Relaxed point defects in K2BiPaO6 (P4/mmm)

Each is one defect in a periodic cell, named by the atoms that it adds and removes. Nearby atoms may have rearranged, and its site needn't be the most stable one. Unless it was free, the lattice is the bulk crystal's, which may come from another functional.

One O vacancy (Bi8K16O47Pa8), relaxed in r2SCAN:
79
Lattice="-12.0386 0 0 0 -12.0386 0 6.0193 6.0193 8.5621" pbc="T T T"
Bi -11.99 -11.99 0
O -7.652 -10.617 0
O -4.661 -10.471 0
O -1.624 -10.5 0
Pa -8.981 -8.981 0
Pa -3.036 -9.008 0
O -10.617 -7.652 0
O -7.5 -7.5 0
O -4.533 -7.47 0
O -1.503 -7.461 0
Bi -5.978 -5.978 0
Bi 0.001 -6.024 0
O -10.471 -4.661 0
O -7.47 -4.533 0
O -4.485 -4.485 0
O -1.427 -4.48 0
Pa -9.008 -3.036 0
Pa -2.955 -2.955 0
O -10.5 -1.624 0
O -7.461 -1.503 0
O -4.48 -1.427 0
O -1.421 -1.421 0
Bi -6.024 0.001 0
O -9.191 -9.191 2.07
O -6.012 -6.012 2.113
K -2.989 -5.998 2.131
O 0.017 -6.034 2.139
K -5.998 -2.989 2.131
K 0.029 -2.979 2.136
O -2.925 -2.925 2.137
O -6.034 0.017 2.139
K -2.979 0.029 2.136
K -5.983 -9.026 2.168
O -3.002 -9.034 2.155
K -0.066 -8.966 2.235
K -9.026 -5.983 2.168
O -9.034 -3.002 2.155
K -8.966 -0.066 2.235
O 0.069 0.069 2.258
O -7.522 -7.522 4.153
O -4.519 -7.508 4.231
Bi -6.009 -6.009 4.237
O -7.508 -4.519 4.231
O -4.502 -4.502 4.153
Pa -3.007 -9.027 4.281
O -1.471 -7.491 4.281
O 1.495 -7.502 4.273
Bi 0.008 -6.011 4.281
O -1.483 -4.524 4.289
O 1.482 -4.537 4.281
Pa -9.027 -3.007 4.281
Pa -3.008 -3.008 4.279
O -7.491 -1.471 4.281
O -4.524 -1.483 4.289
O 1.5 -1.489 4.332
Bi -6.011 0.008 4.281
Bi 0.01 0.01 4.325
O -7.502 1.495 4.273
O -4.537 1.482 4.281
O -1.489 1.5 4.332
Pa 3.012 3.012 4.283
O -1.503 -1.503 4.409
O 1.517 1.517 4.409
K -2.947 -6.085 6.327
O -5.95 -5.95 6.304
K -6.085 -2.947 6.327
O -0.015 -6.002 6.423
K 3.041 -5.99 6.426
K 0.036 -3.007 6.394
O 3.018 -3.015 6.407
O -6.002 -0.015 6.423
K -3.007 0.036 6.394
O 0.008 0.008 6.449
K 3.031 0.021 6.431
K -5.99 3.041 6.426
O -3.015 3.018 6.407
K 0.021 3.031 6.431
O 3.094 3.094 6.425
O -3.172 -3.172 6.492
